Relaxed surfaces of Rb2TeTiO6 (Fm-3m)

Miller indices refer to the conventional cell with roughly a = 8.0 Å. A slab's termination, or an adsorbate's site, needn't be the most stable one. Unless it was free, the lattice is the bulk crystal's, which may come from another functional.

A (211) slab with OH added as an adsorbate (HO31Rb10Te5Ti5, net moment 1 μB), relaxed in r2SCAN with the first 28 atoms held:
52
Lattice="5.6114 0 0 0 13.7451 0 0 0 24.0219" pbc="T T F"
O 2.805 8.514 6.079
O 2.806 1.776 6.34
Rb 2.805 5.661 6.747
Rb 2.806 12.815 6.706
O 0 5.672 7.634
O 0 12.568 7.621
Te 2.806 9.282 7.692
Ti 2.806 2.439 7.876
O 1.37 10.324 8.048
O 4.241 10.324 8.046
O 1.351 3.464 8.309
O 4.26 3.464 8.309
Rb 0 1.152 8.934
O 2.806 7.948 8.969
Rb 0 7.984 9.023
O 2.806 1.025 9.149
Te 0 4.604 9.135
Ti 0 11.699 9.055
O 1.383 5.711 9.94
O 4.228 5.711 9.94
O 1.422 12.616 9.962
O 4.189 12.616 9.962
O 0 3.452 10.738
Te 2.806 0 10.761
Rb 2.806 3.436 10.761
Ti 2.806 6.873 10.761
O 0 10.293 10.784
Rb 2.806 10.309 10.761
O 4.178 7.973 11.418
O 1.453 1.122 11.52
O 4.164 1.139 11.478
O 1.379 7.964 11.495
Te 0.001 9.121 12.274
Ti 5.596 2.033 12.391
O 2.847 12.641 12.351
Rb 5.593 5.719 12.45
O 2.786 5.837 12.585
Rb 5.578 12.558 12.599
O 1.403 10.117 13.14
O 4.252 10.143 13.116
O 1.356 3.429 13.448
O 4.228 3.447 13.428
O 5.545 1.21 13.841
Te 2.79 4.467 13.825
O 5.446 8.058 13.819
Ti 2.551 11.355 13.937
Rb 2.729 1.051 14.7
Rb 2.734 8.04 14.835
O 1.613 12.407 14.827
O 2.784 5.184 15.462
O 3.396 10.635 15.489
H 2.995 11.057 16.254
